Relaxed structures: amorphous Al75Mg25 oxynitride with 24% N

A learned potential made each cell by melting and quenching, and DFT then relaxed it at 0 K.

A cell of the glass, with its volume free (Al33Mg11N13O41), relaxed in r2SCAN+rVV10:
98
Lattice="10.3615 0 0 0 10.3615 0 0 0 10.3615" pbc="T T T"
O 7.354 0.265 0.139
Mg 7.305 6.696 0.055
O 8.787 5.421 0.23
N 2.996 6.075 0.409
O 1.918 9.973 0.798
Mg 4.255 4.38 0.942
Al 8.602 9.534 0.902
Al 3.715 10.214 0.88
O 7.647 3.11 1.034
Al 1.31 3.675 0.998
O 5.813 5.846 0.956
Al 4.428 6.954 1.127
N 4.818 8.723 1.136
O 0.45 2.176 1.218
Al 9.828 6.493 1.206
N 8.418 7.792 1.477
Mg 6.237 1.905 1.749
O 2.824 3.249 1.771
O 9.635 0.071 1.998
Al 1.021 0.695 1.955
Mg 9.032 2.026 1.987
N 0.608 5.096 2.015
Al 2.047 6.332 2.02
Mg 6.858 4.676 2.209
N 4.454 0.86 2.257
O 5.297 3.52 2.49
O 0.906 7.569 2.737
O 3.677 6.487 2.797
Al 5.102 9.576 2.82
Al 3.901 2.502 2.97
Al 7.644 7.984 3.098
O 6.873 9.598 3.175
O 7.51 1.87 3.336
Al 10.207 4.509 3.571
Mg 10.209 9.341 3.57
N 1.429 0.403 3.713
N 8.356 4.777 3.659
O 6.414 6.797 3.751
O 9.976 2.741 3.947
Al 4.635 7.013 4.164
N 4.327 8.833 4.336
Al 7.42 0.463 4.401
Al 8.206 3.121 4.415
Al 0.487 7.155 4.444
N 8.98 7.639 4.415
O 3.628 2.804 4.721
Al 7.848 6.153 4.746
Al 2.564 9.613 4.708
N 9.094 0.07 4.947
Al 0.157 1.245 4.91
O 0.646 5.451 4.895
N 1.403 8.363 5.425
O 6.02 0.782 5.508
O 4.223 5.965 5.51
Al 3.949 4.252 5.745
Al 8.635 8.912 5.856
Al 5.195 9.552 5.877
O 3.316 0.287 5.962
O 6.852 8.673 5.962
N 7.821 2.946 6.114
Al 2.651 2.014 6.233
O 0.896 1.767 6.402
O 7.574 5.905 6.43
O 2.411 3.929 6.538
Al 6.299 2.188 6.573
Al 1.098 5.088 6.625
O 5.164 3.59 6.878
Al 8.259 4.407 7.083
Al 1.011 8.044 7.171
O 9.569 8.142 7.231
O 9.994 4.417 7.299
Mg 3.678 6.945 7.268
Mg 6.435 7.298 7.358
O 4.645 8.769 7.422
N 1.74 6.429 7.698
O 8.229 10.353 7.763
O 3.136 1.803 7.946
Mg 3.217 10.146 7.908
Mg 0.41 2.799 8.178
O 5.122 6.141 8.246
O 6.186 1.624 8.281
Al 5.547 4.504 8.425
O 1.68 9.116 8.443
Al 8.706 8.912 8.534
O 7.309 4.412 8.637
Al 7.817 1.173 8.933
Al 4.531 1.948 8.939
O 7.242 8.058 9.032
O 9.036 2.428 9.159
Al 1.709 5.867 9.472
O 1.21 4.131 9.645
O 4.305 0.338 9.661
O 4.804 3.49 9.673
Mg 5.828 9.358 9.697
O 9.709 9.418 9.88
Al 8.345 3.852 9.979
Al 1.014 8.882 10.031
O 0.627 7.159 10.327

A cell of the glass, with its volume free (Al33Mg11N13O41), relaxed in r2SCAN+rVV10:
98
Lattice="10.2941 0 0 0 10.2941 0 0 0 10.2941" pbc="T T T"
O 6.053 6.95 0.048
N 6.704 9.948 0.266
Al 2.587 7.501 0.369
O 1.32 8.756 0.408
O 8.472 5.659 0.538
Al 4.802 3.505 0.696
Al 5.565 8.513 0.663
Al 1.802 3.375 0.881
N 1.162 1.677 1.039
O 6.426 4.226 1.056
N 8.257 2.19 1.336
O 0.531 4.396 1.325
Al 10.059 8.521 1.311
Mg 2.191 0.019 1.4
O 3.325 3.927 1.648
Mg 6.769 5.971 1.736
Al 7.644 0.446 1.779
Al 9.694 5.547 1.758
Al 9.925 1.579 1.947
O 3.071 7.022 1.996
O 5.396 2.401 2.122
N 9.351 10.055 2.082
Al 7.011 3.087 2.298
N 10.243 7.105 2.429
O 5.742 8.121 2.495
O 3.614 0.24 2.763
O 1.636 8.971 2.999
O 8.556 5.058 3.093
Al 1.611 7.138 3.207
Al 4.399 7.102 3.177
Al 4.791 1.367 3.354
Al 3.627 4.407 3.356
N 6.573 0.439 3.494
O 10.156 2.325 3.649
N 5.12 5.513 3.617
Mg 10.025 9.095 3.798
O 2.16 5.375 3.913
O 7.469 2.982 4.046
Al 6.651 8.956 3.995
Al 9.101 3.721 4.135
Al 2.786 9.74 4.113
O 3.854 2.825 4.242
O 8.253 8.388 4.227
Mg 8.997 6.627 4.391
O 3.483 7.976 4.517
Al 7.446 1.395 4.827
O 0.72 7.253 4.963
Al 0.326 1.432 5.123
O 1.157 10.174 5.062
O 3.828 0.514 5.343
Mg 6.045 5.178 5.432
Al 1.141 5.553 5.361
N 9.804 4.523 5.625
O 8.977 1.18 5.723
N 5.848 8.709 5.692
Al 3.26 2.227 5.81
O 7.734 6.308 5.931
O 1.48 2.416 6.046
Al 4.32 7.648 6.144
O 6.377 1.304 6.247
Mg 1.421 8.623 6.27
Al 5.204 10.275 6.396
O 7.05 3.845 6.533
Al 6.787 7.525 6.783
Al 0.605 3.73 6.991
Al 8.396 5.006 7.021
N 1.759 5.193 7.011
O 3.246 8.623 7.097
N 5.232 6.431 7.162
N 4.107 2.777 7.307
Al 5.931 2.759 7.297
Mg 8.509 1.58 7.624
O 0.622 8.052 7.819
O 9.78 2.971 8.126
O 9.604 5.82 8.217
Al 0.978 6.406 8.184
O 5.068 10.286 8.198
O 7.587 8.043 8.252
Mg 3.159 4.744 8.369
O 7.337 5.266 8.622
Al 3.464 9.531 8.592
N 2.18 0.502 8.691
O 6.88 2.174 8.734
O 9.229 0.242 8.849
Al 3.231 2.009 8.775
Al 5.688 5.873 8.909
Mg 0.605 9.476 9.005
Al 8.425 6.609 9.333
Mg 0.588 1.817 9.361
O 2.126 3.291 9.358
Al 8.084 9.319 9.403
Al 5.859 0.956 9.545
O 4.679 4.609 9.537
O 2.203 6.331 9.463
Mg 7.923 3.742 10.05
O 4.492 1.925 10.068
O 9.086 8.106 10.183
O 3.918 8.689 10.181

A cell of the glass, with its volume free (Al33Mg11N13O41), relaxed in r2SCAN+rVV10:
98
Lattice="10.3247 0 0 0 10.3247 0 0 0 10.3247" pbc="T T T"
O 1.079 3.605 0.193
O 8.166 7.069 0.212
Al 9.905 7.54 0.312
N 8.588 1.978 0.538
Al 1.793 5.212 0.461
O 3.817 7.547 0.551
Al 2.64 1.158 0.845
Al 6.938 2.912 0.77
Al 0.042 2.392 1.039
O 7.049 9.572 0.987
O 0.508 6.266 1.105
Al 7.535 5.575 1.294
O 4.028 0.104 1.436
O 0.961 0.712 1.354
O 3.163 5.118 1.576
Al 7.8 0.722 1.702
O 6.178 6.629 1.674
O 9.532 8.574 1.674
Al 4.401 6.384 1.796
Al 7.462 8.054 1.895
O 3.215 2.378 1.987
Mg 3.348 8.738 2.013
N 6.345 1.798 2.253
O 7.563 4.083 2.279
Al 4.591 1.429 2.598
O 0.201 3.137 2.667
O 8.713 6.318 2.678
O 1.557 8.346 2.69
Al 0.231 9.71 2.688
Al 0.159 7.048 2.803
O 8.941 0.385 3.04
Mg 2.155 3.848 2.976
N 4.072 7.305 3.339
Al 6.912 3.001 3.619
Mg 9.222 4.45 3.558
N 7.072 8.297 3.737
N 1.156 5.814 3.93
Al 2.409 7.157 4.007
Mg 10.09 1.877 4.099
O 1.052 0.274 4.202
O 4.166 0.74 4.162
N 9.738 8.397 4.283
Al 8.37 7.084 4.351
Al 8.152 9.682 4.393
O 5.542 3.581 4.512
Al 5.436 7.711 4.484
O 2.318 2.747 4.678
N 8.404 2.842 4.721
Al 2.555 1.036 4.849
O 6.773 0.531 5.067
N 8.903 5.724 5.399
O 2.1 8.169 5.404
Al 0.626 9.208 5.425
Al 0.43 5.594 5.649
O 5.937 6.325 5.564
Al 5.128 0.285 5.661
Al 5.225 4.744 5.73
O 9.052 0.144 5.827
Al 7.942 1.558 5.917
N 4.922 8.824 5.872
O 3.515 4.97 6.141
Al 2.295 3.666 6.163
N 2.764 0.342 6.499
Al 3.245 8.902 6.516
Mg 8.828 3.912 6.557
N 0.587 4 6.572
Al 8.858 6.549 7.076
O 0.353 6.665 7.14
Mg 6.031 7.719 7.085
O 5.097 1.311 7.206
O 0.466 9.311 7.179
Al 9.053 9.445 7.34
N 7.95 8.044 7.39
N 7.929 2.22 7.614
O 5.679 4.064 7.569
Al 3.387 1.351 7.844
O 2.905 3.05 7.805
O 8.224 5.236 8.036
Al 6.189 2.377 8.07
Mg 3.778 4.891 8.124
O 3.042 8.008 8.06
Al 1.486 7.178 8.359
Mg 1.009 3.383 8.512
O 5.274 6.356 8.591
Al 6.629 5.17 8.669
O 0.265 1.658 8.928
O 8.727 10.081 8.945
Mg 1.012 10.176 8.882
O 5.539 8.994 9.026
Al 8.861 1.505 9.061
O 2.186 5.675 9.104
Al 4.358 7.749 9.265
Mg 7.448 8.658 9.38
O 2.902 0.746 9.453
O 0.688 8.226 9.524
O 5.925 2.016 9.786
Mg 5.394 0.143 10.301
O 6.825 4.536 10.292

A cell of the glass, with its volume free (Al33Mg11N13O41), relaxed in r2SCAN+rVV10:
98
Lattice="10.4008 0 0 0 10.4008 0 0 0 10.4008" pbc="T T T"
Al 6.167 0.741 0.061
O 8.571 3.83 0.417
Al 8.854 2.169 0.485
O 1.198 4.971 0.496
O 5.225 9.747 0.597
Al 0.432 0.367 0.666
Al 2.305 3.67 0.774
N 4.013 4.478 0.797
Al 3.446 6.289 0.816
Mg 5.992 5.359 0.968
O 5.023 7.123 0.957
O 7.728 6.077 1.335
N 9.739 9.374 1.251
N 7.436 1.171 1.418
O 10.322 1.901 1.475
Al 5.318 8.602 1.95
O 6.243 3.846 2.227
Al 8.221 10.029 2.166
O 1.748 0.461 2.251
Mg 8.186 4.457 2.288
Mg 0.958 5.42 2.349
O 2.609 6.52 2.283
N 2.264 3.446 2.62
Al 4.361 3.676 2.59
Al 6.607 2.19 2.74
Al 8.047 7.1 2.653
N 7.01 8.644 2.66
Al 1.07 2.06 2.824
O 9.9 7.063 2.938
O 3.953 8.7 3.023
Al 10.339 8.772 2.998
O 4.87 1.947 3.092
O 9.898 4.348 3.281
Al 2.713 9.889 3.316
Al 2.768 7.287 3.811
O 1.53 8.633 3.781
O 8.014 5.929 3.964
N 9.009 9.752 3.976
O 7.773 2.557 4.107
O 4.281 4.566 4.152
Al 2.541 4.198 4.411
O 1.477 5.78 4.376
Al 9.883 5.886 4.432
Al 7.172 9.222 4.444
N 0.317 1.926 4.519
Al 9.413 3.196 4.583
O 6.22 0.312 4.683
Al 4.514 1.449 4.79
O 3.215 0.164 4.886
O 3.003 2.52 5.047
Al 9.732 0.491 5.27
O 3.569 7.485 5.452
O 6.65 7.871 5.454
Al 7.063 1.66 5.605
Al 1.718 1.464 5.692
Mg 7.445 5.89 5.724
O 9.298 4.492 5.767
O 10.087 6.865 5.974
O 0.844 10.266 6.074
N 5.453 2.342 6.166
Al 4.494 3.972 6.162
O 2.758 4.62 6.203
Al 5.161 7.286 6.222
Mg 2.753 9.325 6.341
O 5.596 5.435 6.401
N 8.523 1.125 6.494
Mg 1.859 6.367 6.455
Mg 0.065 8.6 6.905
Al 9.711 5.508 7.186
O 1.69 2.136 7.35
O 1.828 8.061 7.451
Al 2.162 3.826 7.786
N 8.044 6.032 7.808
Mg 5.17 1.231 7.947
O 3.452 0.09 7.982
N 0.896 5.158 8.02
N 5.674 7.558 7.969
O 3.974 3.843 8.075
Al 6.221 5.755 8.091
Al 7.621 7.885 8.124
Al 8.504 0.419 8.209
N 9.051 9.054 8.195
O 6.789 0.365 8.823
Al 2.234 1.191 8.776
Mg 2.532 8.812 9.065
O 6.097 4.784 9.492
O 9.421 1.088 9.628
Al 1.099 6.102 9.57
O 2.304 2.667 9.745
Al 4.709 3.669 9.663
Mg 5.646 8.263 9.803
O 1.549 10.331 9.801
O 5.126 2.005 9.85
O 2.61 7.043 9.88
O 7.532 7.963 9.946
Mg 8.504 5.606 9.988
O 10.041 6.941 9.955
Al 9.232 8.484 10.024

A cell of the glass, with its volume free (Al33Mg11N13O41), relaxed in r2SCAN+rVV10:
98
Lattice="10.2249 0 0 0 10.2249 0 0 0 10.2249" pbc="T T T"
O 8.452 1.565 0.015
O 9.597 6.6 0.197
Mg 8.173 7.861 0.173
O 6.418 3.144 0.252
N 1.673 4.555 0.323
O 10.167 9.94 0.49
O 5.329 0.651 0.628
Al 4.532 9.271 0.654
Al 3.705 1.538 0.946
Al 0.844 6.169 0.946
Al 0.39 3.353 0.994
O 8.96 3.912 1.163
Al 3.315 4.592 1.173
O 1.965 7.554 1.159
Al 1.227 9.216 1.494
N 3.025 10.086 1.505
N 5.03 7.717 1.584
Mg 9.278 0.791 1.914
Al 5.947 3.435 1.912
N 4.099 3.067 1.988
O 0.59 2.074 2.178
Al 3.346 7.244 2.248
O 7.899 7.402 2.308
Mg 8.607 5.391 2.445
O 6.409 5.08 2.467
O 0.319 5.484 2.505
Al 6.245 6.884 2.695
N 3.18 5.508 2.774
O 7.828 10.175 2.985
N 0.272 8.882 3.054
O 6.683 2.612 3.346
Al 3.494 10.037 3.338
Al 8.722 8.639 3.354
Al 3.682 3.892 3.692
Al 1.528 5.253 3.688
O 3.226 8.286 3.691
Al 1.134 1.864 3.848
Al 6.677 0.882 3.946
O 4.979 0.439 4.049
O 5.817 7.206 4.338
N 2.186 0.441 4.403
N 1.925 3.542 4.43
Al 6.646 4.139 4.431
O 8.233 4.957 4.364
Al 1.5 8.512 4.419
O 1.724 6.61 4.718
O 9.895 1.439 4.794
N 4.878 4.498 4.924
Mg 4.02 6.594 4.879
O 8.318 8.112 5.063
O 7.234 0.946 5.664
Mg 3.687 0.982 5.701
Al 6.763 7.452 5.755
Mg 0.784 0.363 6.056
Al 8.857 1.976 6.105
O 7.426 3.327 6.095
Al 8.714 4.78 6.079
Al 9.536 7.688 6.244
N 0.888 8.597 6.191
Al 1.457 3.372 6.274
O 9.906 3.447 6.419
O 4.615 2.432 6.646
O 9.944 6 6.559
Mg 1.774 6.47 6.615
Al 6.303 2.055 6.711
Al 4.273 4.323 6.678
O 7.372 6.042 6.662
O 1.927 1.754 6.88
N 3.882 6.806 6.899
O 6.215 8.618 6.925
O 3.753 9.995 7.296
O 9.231 0.862 7.543
N 2.443 4.385 7.477
Al 4.535 8.413 7.5
Mg 7.706 9.624 7.739
O 5.458 4.445 7.999
O 9.202 8.18 7.96
Al 0.789 8.57 8.059
Al 2.724 0.856 8.213
Al 6.865 5.414 8.232
O 6.477 1.494 8.346
O 8.323 4.472 8.635
Mg 9.747 6.064 8.591
O 1.377 7.005 8.559
O 1.279 10.139 8.644
Mg 3.081 6.057 8.661
Mg 5.086 2.833 8.982
Al 1.977 3.402 9.048
Al 9.99 0.876 9.273
O 4.455 8.31 9.342
N 3.256 2.103 9.476
O 0.452 2.53 9.539
O 6.8 6.567 9.548
O 7.319 9.414 9.678
Al 6.849 0.811 9.941
Al 8.126 3.349 9.989
O 4.188 5.523 10.189
Al 5.242 6.905 10.168

A cell of the glass, with its volume free (Al33Mg11N13O41), relaxed in r2SCAN+rVV10:
98
Lattice="10.3637 0 0 0 10.3637 0 0 0 10.3637" pbc="T T T"
Al 5.485 6.832 0.189
O 2.671 1.978 0.335
Mg 6.435 9.402 0.277
Al 3.193 0.285 0.362
Mg 8.536 7.046 0.531
O 4.279 5.65 0.626
O 10.163 8.221 0.699
O 5.219 2.807 0.79
O 7.608 2.035 0.852
Al 10.313 5.008 0.938
Al 10.311 9.959 0.895
O 1.68 10.012 1.003
N 0.172 3.143 1.197
O 1.639 5.677 1.233
O 6.685 7.267 1.379
Al 4.609 4.222 1.595
Al 9.119 2.149 1.94
Al 1.842 2.569 1.858
O 3.932 10.122 1.876
O 9 5.696 1.975
Al 6.531 2.654 2.225
N 9.58 0.408 2.304
O 6.712 9.669 2.304
O 6.149 4.439 2.424
N 3.119 3.752 2.572
Al 2.261 10.028 2.66
Al 2.387 5.401 2.862
Al 6.645 7.797 3.109
Al 5.2 10.173 3.068
O 5.411 1.554 3.231
N 8.105 3.027 3.243
Al 7.833 4.977 3.154
Mg 0.018 7.533 3.173
Al 8.304 9.971 3.247
N 2.138 1.351 3.338
O 1.898 8.528 3.432
O 8.409 8.207 3.476
O 0.969 5.793 3.719
O 3.686 6.229 3.716
Al 3.571 2.588 3.986
O 6.797 6.265 4.086
N 4.953 8.7 4.215
Al 3.235 7.798 4.382
O 7.876 0.433 4.708
O 4.94 3.37 4.841
O 9.005 5.02 4.756
Mg 5.125 5.313 4.751
Al 8.856 3.222 4.891
Al 1.378 1.383 5.036
Mg 6.321 1.936 4.984
Al 0.229 5.729 5.271
O 10.147 7.479 5.334
Mg 8.175 7.037 5.419
O 0.001 2.469 5.467
O 2.606 2.557 5.599
O 2.457 7.61 5.981
Al 5.402 9.058 6.016
O 1.254 10.261 5.991
O 7.58 2.969 6.055
Al 0.9 8.496 6.281
Al 7.458 10.272 6.311
N 5.702 0.532 6.353
N 7.135 8.457 6.51
Mg 4.134 3.287 6.597
N 0.812 5.091 6.847
O 4.62 5.222 6.771
Al 0.618 3.26 7.02
Mg 2.696 5.985 7.287
O 8.16 6.034 7.342
O 4.494 8.92 7.51
O 8.375 0.665 7.628
Al 8.056 2.481 7.651
Mg 6.323 4.924 7.825
Mg 1.357 0.156 8.026
Al 4.813 0.456 7.976
N 0.192 8.736 8.021
N 9.497 3.38 8.142
Al 9.632 5.207 8.073
Al 7.34 7.493 8.057
O 1.432 2.119 8.192
O 4.176 2.129 8.152
O 6.728 3.135 8.618
Al 9.124 9.733 8.624
Al 3.61 8.451 8.926
O 3.09 10.196 9.033
Al 2.854 2.698 9.094
O 2.74 4.399 9.074
O 6.301 6.439 9.069
N 2.379 7.164 9.103
Al 0.565 7.525 9.439
O 7.902 8.63 9.379
O 5.77 0.52 9.541
Mg 10.317 2.38 9.644
O 9.973 0.448 9.743
N 9.937 5.95 9.708
Al 6.3 2.146 9.97
Al 2.678 5.739 10.162
O 4.763 8.382 10.246
